Relaxed structures from a DFT study of these cases:
- Al on In's site with added H near the interface of amorphous Al2O3 on amorphous In3GaZn2O8
- Al on In's site near the interface of amorphous Al2O3 on amorphous In3GaZn2O8

They can include metastable forms and reference structures, such as a clean host or a free molecule. Learned potentials proposed many of the starting structures, and made any amorphous part.

A periodic cell (Al52Ga10HIn30O158Zn20, charge -1), relaxed in r2SCAN:
271
Lattice="11 0 0 0 11 0 0 0 26.1985" pbc="T T T"
O 7.535 9.45 0.244
O 0.342 10.04 0.196
In 8.204 3.516 0.413
O 5.504 7.134 0.607
In 2.535 3.686 0.668
Zn 6.975 0.24 0.806
Zn 3.607 0.289 0.78
Ga 5.697 5.241 1.049
O 9.217 5.176 0.984
O 5.942 3.164 1.144
In 3.428 7.422 1.115
In 9.386 9.065 1.109
O 1.278 7.691 1.158
O 3.82 5.183 1.415
In 0.1 5.952 1.48
O 9.144 2.22 1.69
Zn 0.023 2.318 1.663
O 3.256 9.629 1.745
O 3.266 1.987 1.912
Zn 1.312 9.686 1.979
O 1.004 3.899 2.302
O 5.863 0.107 2.387
O 9.444 7.449 2.436
O 0.842 0.7 2.61
O 8.866 10.5 2.569
O 6.506 5.599 2.741
Zn 8.434 5.716 2.692
In 5.301 2.09 2.804
O 3.904 7.207 3.178
Zn 4.096 5.175 3.425
Ga 2.324 1.468 3.479
Zn 8.855 2.727 3.515
O 0.564 6.427 3.647
In 4.262 9.408 3.59
Ga 10.294 10.992 3.633
O 0.238 9.35 3.666
O 7.143 1.969 3.922
O 9.416 4.513 4.022
O 6.166 8.896 4.141
In 7.263 10.677 4.112
O 4.671 3.509 4.222
Ga 10.2 7.664 4.158
O 3.62 0.373 4.26
In 0.606 4.35 4.374
Zn 2.307 7.076 4.362
O 10.046 1.532 4.571
In 6.396 6.877 4.577
O 1.785 2.506 4.913
O 2.594 5.238 4.871
O 8.527 7.126 5.053
O 3 8.677 5.249
Zn 1.198 9.357 5.408
O 8.959 10.154 5.487
In 6.36 2.86 5.635
O 6.781 4.986 5.692
O 10.906 7.954 5.948
O 6.401 0.447 5.971
Zn 4.358 0.464 6.048
In 8.89 5.064 6.048
In 3.226 3.768 6.09
O 5.196 7.002 6.324
In 9.169 1.056 6.433
O 0.013 4.661 6.431
Zn 1.31 1.466 6.566
O 4.586 2.335 6.648
O 8.202 2.99 6.732
O 1.315 10.583 6.819
In 8.933 8.445 6.89
Zn 0.422 6.472 7.247
In 3.933 8.307 7.222
Zn 5.803 5.509 7.337
O 10.713 1.742 7.56
O 9.377 6.458 7.666
O 4.32 10.357 7.68
O 2.183 2.823 7.762
O 1.878 7.892 7.948
In 6.458 10.785 8.024
O 7.252 8.814 8.12
O 4.134 4.738 8.183
O 8.39 0.588 8.348
Ga 1.009 9.56 8.286
In 0.21 3.51 8.438
H 2.251 5.012 8.525
In 4.088 2.586 8.742
In 7.809 2.827 8.834
O 10.243 9.216 8.841
O 6.015 1.753 8.851
O 6.843 4.871 8.899
O 1.377 5.302 8.871
Zn 8.581 5.742 9.263
O 4.479 8.105 9.393
O 9.461 3.998 9.576
Zn 2.203 7.131 9.707
O 1.755 10.03 9.876
In 3.868 10.138 9.918
In 9.485 0.193 10.062
In 5.021 5.205 10.123
In 6.637 8.335 10.099
O 3.404 1.233 10.192
O 5.993 10.412 10.317
O 10.853 1.73 10.385
Ga 10.244 8.163 10.436
O 8.595 7.285 10.479
Zn 1.496 0.846 10.578
Zn 6.138 1.452 10.846
O 8.064 1.722 10.83
O 4.822 3.265 10.755
O 0.652 7.133 10.952
O 3.279 6.222 11.071
O 6.12 6.523 11.273
O 9.912 9.643 11.572
In 9.481 3.008 11.654
Ga 3.602 2.387 11.922
In 1.579 5.491 12.093
O 3.713 9.583 12.06
Zn 7.977 6.36 12.154
In 4.51 7.548 12.24
O 2.172 1.248 12.4
O 0.037 4.123 12.373
O 8.109 4.492 12.546
O 6.272 8.708 12.598
O 5.142 1.388 12.701
O 2.986 3.955 12.774
Zn 5.429 10.436 12.767
O 10.069 1.566 13.323
Ga 9.93 8.991 13.301
O 8.702 7.594 13.521
Ga 0.879 1.438 13.634
In 2.384 9.452 13.62
O 0.594 8.339 13.81
O 3.385 7.489 13.952
Al 10.996 4.184 14.136
O 5.71 3.936 14.167
Al 7.587 4.202 14.205
O 1.014 5.611 14.198
Ga 5.888 2.092 14.253
Zn 3.876 4.545 14.304
O 7.683 2.413 14.5
In 7.12 8.59 14.524
O 6.297 10.551 14.619
O 1.248 10.92 14.603
O 0.985 2.882 14.762
O 9.393 9.956 14.816
O 9.474 4.499 14.976
Al 0.733 7.089 15.046
In 9.16 1.102 15.19
O 7.292 5.676 15.311
O 3.054 9.378 15.684
Al 3.643 7.639 15.81
O 5.216 1.6 15.947
O 4.043 5.764 15.862
Al 8.966 5.945 15.92
O 10.179 7.251 15.912
O 5.614 7.687 15.878
Al 6.127 0.088 16.278
O 2.994 3.532 16.316
Al 5.779 5.85 16.333
O 1.939 6.924 16.285
Al 9.734 8.979 16.304
Al 1.811 10.51 16.273
Al 1.236 2.646 16.528
O 8.037 8.524 16.587
O 10.391 2.064 16.694
Al 2.364 5.198 16.683
O 7.812 0.408 16.769
O 2.06 1.132 16.882
O 0.266 9.715 16.944
Al 4.513 2.888 16.982
O 0.63 4.324 17.056
O 5.724 4.19 17.196
Al 9.772 3.573 17.403
O 5.47 9.856 17.355
O 8.873 5.146 17.499
Al 6.507 8.282 17.452
O 8.026 2.878 17.828
O 6.614 6.422 17.916
O 3.881 7.75 17.859
Al 7.252 4.454 18.088
O 2.575 10.245 18.208
Al 7.896 1.221 18.334
Al 4.08 9.407 18.337
O 2.541 5.306 18.444
O 4.189 2.047 18.473
Al 2.523 1.131 18.719
Al 0.816 9.623 18.68
O 1.411 2.58 18.797
Al 2.701 6.973 18.925
Al 1.088 4.386 19.072
O 6.444 0.608 19.151
O 10.175 3.496 19.191
O 1.31 8.002 19.155
O 6.787 8.561 19.215
O 10.133 9.104 19.282
O 9.308 0.885 19.359
O 0.008 5.763 19.436
Al 10.866 1.857 19.538
O 0.774 0.218 19.559
Al 7.177 6.828 19.659
O 7.47 4.763 19.843
Al 10.638 7.446 19.903
Al 5.058 1.562 19.976
Al 9.403 5.051 19.952
O 8.889 6.825 20.016
O 4.498 9.38 20.13
Al 6.346 10.007 20.278
Al 9.449 10.362 20.269
O 3.321 0.896 20.404
O 3.39 6.8 20.542
O 5.893 6.409 20.839
O 1.793 4.325 20.898
O 5.9 2.85 20.964
O 7.936 10.219 21.062
O 0.407 1.915 21.276
Al 6.102 4.655 21.307
Al 4.785 7.779 21.292
O 5.539 0.383 21.375
Al 0.924 0.202 21.483
O 2.042 9.827 21.536
Al 3.759 10.496 21.48
O 9.806 4.645 21.627
Al 2.903 5.511 21.633
O 0.112 7.437 21.62
O 10.377 10.417 21.746
O 6.128 8.795 21.95
Al 1.329 3.112 22.096
O 4.324 4.583 22.182
Al 6.481 1.685 22.315
Al 1.661 8.164 22.391
Al 0.067 5.766 22.531
O 3.584 8.275 22.585
O 8.142 2.297 22.693
Al 7.505 9.582 22.651
O 7.143 4.867 22.817
O 1.846 6.307 22.803
O 2.728 2.428 22.997
Al 8.787 4.119 22.984
O 0.592 4.051 23.349
O 3.945 10.918 23.285
O 1 0.428 23.427
Al 10.393 9.983 23.439
Al 4.106 3.419 23.511
O 8.921 8.891 23.463
O 6.969 0.076 23.55
O 5.548 2.403 23.676
O 9.745 5.888 23.752
Al 2.629 0.877 23.886
O 0.698 8.804 23.856
O 4.933 6.404 24.057
Al 6.487 5.748 24.234
Al 4.079 7.877 24.219
Al 8.545 1.538 24.272
Al 5.367 10.774 24.349
Al 9.171 7.374 24.425
O 9.804 0.316 24.561
O 9.311 3.351 24.603
O 7.477 7.104 24.842
O 5.325 9.07 24.815
Al 0.041 3.815 24.993
O 3.958 3.373 25.291
O 2.75 8.012 25.346
Al 0.514 0.574 25.367
O 2.332 0.607 25.559
O 7.424 1.775 25.639
Al 5.636 2.562 25.587
O 6.537 4.584 25.564
Al 0.957 8.383 25.631
O 5.145 0.747 25.811
O 10.197 7.772 25.785
Al 6.486 8.2 25.846
O 0.416 2.291 25.876
O 0.989 4.916 25.991

A periodic cell (Al52Ga10HIn30O158Zn20, charge +1), relaxed in HSE06:
271
Lattice="11 0 0 0 11 0 0 0 26.1985" pbc="T T T"
O 0.329 10.038 0.218
O 7.525 9.444 0.257
In 8.253 3.514 0.387
O 5.528 7.161 0.631
In 2.581 3.732 0.66
Zn 6.919 0.21 0.796
Zn 3.596 0.312 0.774
O 5.984 3.189 1.146
O 9.24 5.154 1.058
Ga 5.736 5.277 1.06
In 3.462 7.443 1.112
In 9.37 9.062 1.084
O 1.306 7.682 1.157
O 3.861 5.203 1.431
In 0.105 5.977 1.449
Zn 0.065 2.414 1.617
O 9.193 2.253 1.709
O 3.266 9.652 1.769
O 3.298 2.018 1.924
Zn 1.327 9.679 1.955
O 1.047 3.97 2.314
O 5.86 0.119 2.437
O 9.454 7.477 2.434
O 0.872 0.782 2.572
O 8.851 10.481 2.574
Zn 8.451 5.727 2.736
In 5.356 2.117 2.773
O 6.514 5.648 2.782
O 3.905 7.235 3.18
Zn 4.101 5.148 3.43
Ga 10.329 0.08 3.47
Ga 2.35 1.523 3.479
Zn 8.873 2.718 3.529
O 0.24 9.426 3.647
In 4.24 9.422 3.608
O 0.562 6.484 3.666
O 7.16 1.968 3.952
O 9.432 4.495 4.064
Ga 10.19 7.724 4.139
In 7.248 10.681 4.13
O 4.705 3.48 4.192
O 6.118 8.919 4.215
O 3.518 0.336 4.315
Zn 2.316 7.074 4.333
In 0.63 4.419 4.362
O 10.015 1.457 4.587
In 6.394 6.896 4.603
O 1.771 2.552 4.905
O 2.656 5.242 4.887
O 8.517 7.127 5.034
O 2.944 8.674 5.264
Zn 1.177 9.457 5.382
In 6.313 2.914 5.6
O 8.775 10.139 5.606
O 6.801 5.017 5.726
O 10.822 8.092 5.927
O 6.351 0.493 5.98
Zn 4.338 0.532 6.056
In 8.926 5.018 6.07
In 3.107 3.818 6.223
O 5.171 6.994 6.34
In 9.091 1.048 6.425
O 0.097 4.819 6.378
Zn 1.212 1.504 6.512
O 4.556 2.419 6.655
O 8.119 2.976 6.742
In 8.847 8.409 6.859
O 1.256 10.609 6.868
Zn 0.366 6.577 7.097
In 3.875 8.294 7.176
O 10.613 1.912 7.42
Zn 5.773 5.489 7.355
O 4.321 10.33 7.645
O 9.331 6.444 7.656
O 2.156 2.737 7.793
O 1.79 7.766 7.931
In 6.455 10.76 7.976
O 7.206 8.781 8.113
O 4.091 4.725 8.22
Ga 0.962 9.481 8.249
O 8.373 0.578 8.37
In 4.064 2.548 8.756
In 7.758 2.787 8.831
O 10.213 9.212 8.848
O 5.987 1.696 8.885
In 0.246 3.106 8.892
O 6.803 4.843 8.923
H 2.242 4.632 9.292
Zn 8.594 5.652 9.262
O 4.357 8.099 9.315
O 9.381 3.869 9.655
O 1.828 9.807 9.838
O 1.524 4.395 9.895
Zn 2.341 7.503 9.867
In 3.937 10.134 9.886
In 9.405 0.11 10.089
In 6.615 8.273 10.052
O 3.403 1.147 10.178
In 4.966 5.183 10.153
O 10.909 1.498 10.312
O 6.04 10.313 10.253
O 8.569 7.24 10.443
Ga 10.219 8.109 10.403
Zn 1.542 0.601 10.658
O 4.755 3.24 10.723
O 0.637 7.065 10.78
Zn 6.115 1.371 10.863
O 8.048 1.623 10.873
O 3.3 6.273 11.104
O 6.079 6.565 11.203
O 9.873 9.595 11.535
In 9.308 2.957 11.803
Ga 3.575 2.376 11.933
In 1.536 5.305 11.868
O 3.692 9.564 12.054
Zn 7.95 6.386 12.163
O 10.954 3.993 12.349
In 4.508 7.523 12.32
O 2.145 1.243 12.39
O 7.995 4.508 12.533
O 5.139 1.365 12.684
O 6.226 8.679 12.664
O 2.987 3.933 12.769
Zn 5.358 10.396 12.881
O 10.048 1.473 13.315
Ga 9.912 9.01 13.3
O 8.666 7.638 13.487
Ga 0.861 1.441 13.643
O 0.588 8.371 13.749
In 2.397 9.443 13.669
O 0.972 5.643 13.995
O 3.394 7.529 13.999
Al 10.989 4.208 14.092
O 5.677 3.916 14.181
Al 7.541 4.215 14.216
Ga 5.885 2.082 14.253
O 7.687 2.411 14.43
Zn 3.817 4.486 14.362
In 7.115 8.589 14.57
O 6.29 10.552 14.649
O 1.287 10.938 14.61
O 0.965 2.903 14.741
O 9.396 9.962 14.817
O 9.452 4.525 14.895
Al 0.735 7.065 14.938
In 9.138 1.106 15.207
O 7.279 5.688 15.305
O 3.047 9.383 15.715
O 10.18 7.245 15.827
O 5.215 1.605 15.943
O 4.045 5.774 15.886
Al 8.971 5.935 15.891
Al 3.626 7.635 15.851
O 5.622 7.693 15.906
O 1.905 6.879 16.209
Al 6.118 0.097 16.309
O 3.002 3.544 16.285
Al 9.757 8.961 16.287
Al 1.812 10.522 16.299
Al 5.777 5.86 16.354
Al 1.215 2.656 16.509
O 8.054 8.528 16.589
O 10.372 2.087 16.663
Al 2.36 5.201 16.706
O 7.801 0.438 16.772
O 2.04 1.154 16.891
O 0.267 9.711 16.946
Al 4.52 2.9 16.983
O 0.637 4.32 17.054
O 5.738 4.194 17.198
Al 9.774 3.569 17.439
O 5.474 9.852 17.373
O 8.882 5.137 17.463
Al 6.528 8.284 17.47
O 8.034 2.888 17.853
O 6.628 6.423 17.927
O 3.839 7.756 17.853
Al 7.264 4.47 18.093
O 2.572 10.264 18.207
Al 4.072 9.41 18.34
Al 7.901 1.232 18.35
O 4.19 2.059 18.469
O 2.533 5.316 18.456
Al 2.526 1.147 18.724
Al 0.813 9.626 18.686
O 1.409 2.586 18.821
Al 2.697 6.975 18.955
Al 1.092 4.386 19.097
O 6.446 0.617 19.156
O 10.183 3.502 19.212
O 1.313 8.008 19.168
O 6.79 8.556 19.229
O 10.141 9.104 19.291
O 9.32 0.891 19.359
O 0.014 5.763 19.455
O 0.776 0.216 19.573
Al 10.876 1.861 19.564
Al 7.19 6.825 19.676
O 7.482 4.778 19.848
Al 10.645 7.45 19.918
Al 5.062 1.57 19.974
Al 9.412 5.059 19.982
O 8.901 6.828 20.027
O 4.503 9.387 20.132
Al 6.351 10.012 20.284
Al 9.463 10.368 20.27
O 3.338 0.901 20.398
O 3.41 6.799 20.553
O 1.816 4.332 20.912
O 5.91 6.418 20.864
O 5.897 2.867 20.97
O 7.946 10.228 21.058
O 0.427 1.913 21.294
Al 6.11 4.668 21.326
Al 4.799 7.792 21.295
O 5.552 0.4 21.384
Al 0.929 0.198 21.484
Al 3.772 10.509 21.479
O 9.811 4.649 21.65
O 0.126 7.44 21.631
O 2.059 9.839 21.56
Al 2.918 5.519 21.654
O 10.383 10.421 21.75
O 6.133 8.823 21.954
Al 1.352 3.114 22.1
O 4.335 4.594 22.221
Al 6.484 1.712 22.305
Al 1.671 8.165 22.398
Al 0.082 5.769 22.537
O 3.595 8.271 22.59
Al 7.524 9.593 22.645
O 8.142 2.305 22.707
O 7.152 4.867 22.837
O 1.857 6.316 22.814
O 2.735 2.423 23.022
Al 8.795 4.112 22.999
O 0.615 4.059 23.346
O 3.958 10.927 23.288
O 0.991 0.418 23.444
Al 10.409 9.989 23.439
Al 4.117 3.408 23.523
O 8.933 8.901 23.466
O 7.005 0.089 23.569
O 5.558 2.392 23.694
O 9.775 5.894 23.77
Al 2.625 0.861 23.885
O 0.704 8.802 23.87
O 4.962 6.435 24.111
Al 6.508 5.76 24.246
Al 4.091 7.899 24.222
Al 8.508 1.487 24.261
Al 5.383 10.799 24.34
Al 9.196 7.384 24.416
O 9.802 0.308 24.573
O 9.325 3.359 24.616
O 7.504 7.116 24.844
O 5.335 9.096 24.817
Al 0.062 3.81 24.974
O 3.989 3.379 25.309
Al 0.51 0.573 25.361
O 2.772 8.033 25.366
O 2.329 0.587 25.558
Al 5.664 2.571 25.595
O 6.579 4.62 25.598
Al 0.97 8.387 25.632
O 7.436 1.782 25.656
O 5.167 0.748 25.831
O 10.209 7.767 25.8
Al 6.49 8.201 25.822
O 0.436 2.292 25.862
O 1.002 4.895 26.003

A periodic cell (Al52Ga10HIn30O158Zn20, charge +1), relaxed in HSE06:
271
Lattice="11 0 0 0 11 0 0 0 26.1985" pbc="T T T"
O 7.567 9.419 0.226
O 0.348 10.019 0.226
In 8.262 3.51 0.406
In 2.61 3.724 0.647
O 5.55 7.166 0.623
Zn 6.967 0.176 0.754
Zn 3.592 0.301 0.757
Ga 5.759 5.285 1.032
O 6.015 3.176 1.094
O 9.269 5.123 1.133
In 9.402 9.046 1.077
In 3.499 7.458 1.152
O 1.333 7.66 1.179
O 3.885 5.207 1.431
In 0.145 5.946 1.467
Zn 0.093 2.427 1.627
O 9.218 2.273 1.743
O 3.271 9.652 1.771
O 3.293 2.005 1.879
Zn 1.34 9.684 1.973
O 1.072 3.991 2.324
O 5.89 0.049 2.386
O 9.493 7.461 2.435
O 8.864 10.469 2.547
O 0.896 0.796 2.569
In 5.429 2.029 2.668
O 6.526 5.617 2.755
Zn 8.45 5.763 2.767
O 4.033 7.284 3.217
Ga 10.344 0.091 3.425
Zn 4.119 4.946 3.39
Ga 2.38 1.587 3.49
Zn 8.903 2.726 3.569
O 0.23 9.425 3.648
In 4.22 9.473 3.635
O 0.61 6.483 3.72
O 7.198 1.93 3.946
O 4.696 3.266 4.059
Ga 10.214 7.709 4.128
In 7.246 10.702 4.129
O 9.501 4.489 4.2
O 3.463 0.337 4.336
O 6.088 8.976 4.28
In 0.698 4.436 4.402
Zn 2.43 7.025 4.359
In 6.19 6.919 4.514
O 10.021 1.423 4.584
O 2.832 5.198 4.807
O 1.734 2.572 4.916
O 8.412 7.091 4.975
O 2.886 8.689 5.274
Zn 1.13 9.467 5.403
In 6.156 2.849 5.558
O 6.555 5.003 5.628
O 8.684 10.17 5.645
O 10.742 8.081 5.929
O 6.23 0.562 5.974
In 8.622 5.04 6.005
Zn 4.215 0.637 6.093
In 9.074 1.095 6.411
O 5.119 7.055 6.36
Zn 1.124 1.551 6.504
In 2.792 4.017 6.505
O 0.778 4.841 6.533
O 4.367 2.554 6.649
O 7.977 3.016 6.692
In 8.766 8.371 6.778
O 1.038 10.656 6.869
Zn 0.39 6.598 7.079
In 3.829 8.354 7.187
O 10.509 2.237 7.251
Zn 5.622 5.484 7.315
O 9.326 6.3 7.536
O 4.263 10.383 7.663
O 1.765 7.845 7.946
In 6.434 10.775 7.933
O 2.082 2.569 7.964
O 7.191 8.787 8.073
O 8.363 0.626 8.348
O 3.955 4.773 8.277
Ga 0.903 9.53 8.278
In 4.036 2.528 8.767
In 7.715 2.804 8.795
O 5.961 1.701 8.859
In 0.201 3.114 8.921
O 6.729 4.876 8.857
O 10.164 9.211 8.873
Zn 8.551 5.642 9.213
H 2.199 4.661 9.338
O 4.35 8.116 9.319
O 9.308 3.867 9.675
O 1.811 9.844 9.844
O 1.459 4.435 9.918
Zn 2.304 7.524 9.873
In 3.928 10.138 9.904
In 6.581 8.263 10.002
In 9.339 0.094 10.1
O 3.444 1.141 10.244
O 10.873 1.459 10.246
In 4.929 5.198 10.162
O 6.051 10.309 10.213
O 8.543 7.218 10.394
Ga 10.184 8.111 10.416
Zn 1.536 0.641 10.642
O 4.752 3.251 10.717
Zn 6.083 1.365 10.847
O 0.612 7.086 10.801
O 8.013 1.608 10.887
O 3.272 6.298 11.107
O 6.061 6.577 11.194
O 9.821 9.587 11.547
In 9.253 2.964 11.815
Ga 3.571 2.38 11.939
In 1.509 5.314 11.879
Zn 7.925 6.395 12.144
O 3.682 9.572 12.064
O 10.92 3.983 12.348
In 4.496 7.533 12.323
O 2.109 1.276 12.38
O 7.963 4.521 12.541
O 5.127 1.369 12.694
O 6.206 8.685 12.68
O 2.985 3.949 12.762
Zn 5.343 10.402 12.906
O 10.025 1.469 13.312
Ga 9.892 9.003 13.307
O 8.649 7.628 13.481
Ga 0.837 1.443 13.642
In 2.378 9.438 13.669
O 0.572 8.368 13.752
O 0.946 5.64 13.992
O 3.377 7.522 14
Al 10.965 4.203 14.09
O 5.664 3.917 14.196
Al 7.525 4.222 14.226
Ga 5.877 2.084 14.26
O 7.678 2.416 14.43
Zn 3.806 4.491 14.362
In 7.104 8.584 14.574
O 1.278 10.941 14.605
O 0.95 2.905 14.739
O 6.288 10.555 14.659
O 9.384 9.957 14.822
O 9.434 4.524 14.902
Al 0.722 7.062 14.938
In 9.125 1.104 15.208
O 7.267 5.69 15.315
O 3.038 9.381 15.711
O 10.169 7.244 15.829
O 5.211 1.604 15.95
O 4.035 5.773 15.889
Al 8.96 5.936 15.897
Al 3.615 7.633 15.85
O 5.611 7.692 15.91
O 1.894 6.874 16.207
Al 6.114 0.097 16.318
O 2.995 3.542 16.283
Al 9.749 8.96 16.292
Al 1.805 10.523 16.294
Al 5.765 5.86 16.362
Al 1.209 2.654 16.506
O 8.047 8.522 16.59
O 10.366 2.084 16.662
Al 2.353 5.198 16.707
O 7.799 0.435 16.775
O 2.037 1.153 16.887
O 0.264 9.709 16.944
Al 4.514 2.901 16.986
O 0.632 4.317 17.054
O 5.73 4.194 17.205
Al 9.77 3.568 17.437
O 5.47 9.848 17.377
O 8.879 5.138 17.468
Al 6.521 8.28 17.473
O 8.03 2.888 17.85
O 6.623 6.42 17.932
O 3.833 7.753 17.852
Al 7.26 4.468 18.094
O 2.571 10.262 18.204
Al 4.068 9.405 18.343
Al 7.901 1.231 18.351
O 4.188 2.058 18.471
O 2.531 5.312 18.456
Al 2.525 1.144 18.72
Al 0.813 9.62 18.681
O 1.408 2.582 18.819
Al 2.696 6.97 18.957
Al 1.09 4.381 19.096
O 6.446 0.613 19.151
O 10.182 3.499 19.209
O 1.314 8.005 19.168
O 6.792 8.553 19.229
O 10.14 9.098 19.286
O 9.321 0.889 19.357
O 0.015 5.76 19.453
O 0.775 0.211 19.567
Al 10.876 1.857 19.562
Al 7.192 6.823 19.678
O 7.485 4.774 19.849
Al 10.647 7.447 19.92
Al 5.065 1.566 19.974
Al 9.413 5.056 19.979
O 8.903 6.824 20.032
O 4.505 9.378 20.133
Al 6.355 10.006 20.284
Al 9.467 10.364 20.265
O 3.337 0.896 20.397
O 3.413 6.794 20.554
O 1.819 4.326 20.91
O 5.914 6.411 20.866
O 5.912 2.855 20.969
O 7.951 10.226 21.053
O 0.433 1.905 21.289
Al 6.122 4.657 21.321
Al 4.805 7.784 21.3
O 5.555 0.392 21.377
Al 0.938 0.188 21.472
Al 3.776 10.503 21.471
O 9.822 4.642 21.644
O 0.136 7.431 21.632
O 2.066 9.827 21.554
Al 2.926 5.51 21.651
O 10.391 10.411 21.742
O 6.143 8.815 21.95
Al 1.36 3.104 22.095
O 4.345 4.583 22.21
Al 6.507 1.692 22.301
Al 1.683 8.154 22.399
Al 0.093 5.758 22.532
O 3.601 8.255 22.598
Al 7.539 9.583 22.641
O 8.164 2.298 22.707
O 7.165 4.857 22.829
O 1.865 6.302 22.815
O 2.745 2.415 23.017
Al 8.812 4.113 23
O 0.619 4.043 23.343
O 3.962 10.917 23.277
O 0.995 0.406 23.43
Al 10.433 9.986 23.433
Al 4.134 3.398 23.512
O 8.956 8.898 23.458
O 7.009 0.078 23.554
O 5.578 2.383 23.683
O 9.782 5.881 23.764
Al 2.627 0.848 23.87
O 0.724 8.793 23.876
O 4.976 6.42 24.109
Al 6.53 5.76 24.232
Al 4.1 7.88 24.23
Al 8.549 1.5 24.263
Al 5.39 10.782 24.323
Al 9.22 7.381 24.407
O 9.821 0.298 24.576
O 9.338 3.352 24.622
O 7.523 7.12 24.817
O 5.345 9.085 24.808
Al 0.08 3.789 24.974
O 4.017 3.377 25.295
Al 0.521 0.556 25.369
O 2.793 8.017 25.386
O 2.335 0.567 25.54
Al 5.681 2.539 25.571
O 6.63 4.648 25.599
Al 0.996 8.367 25.642
O 7.465 1.763 25.652
O 5.179 0.732 25.816
O 10.235 7.742 25.799
Al 6.51 8.194 25.802
O 0.443 2.274 25.866
O 1.02 4.874 25.998
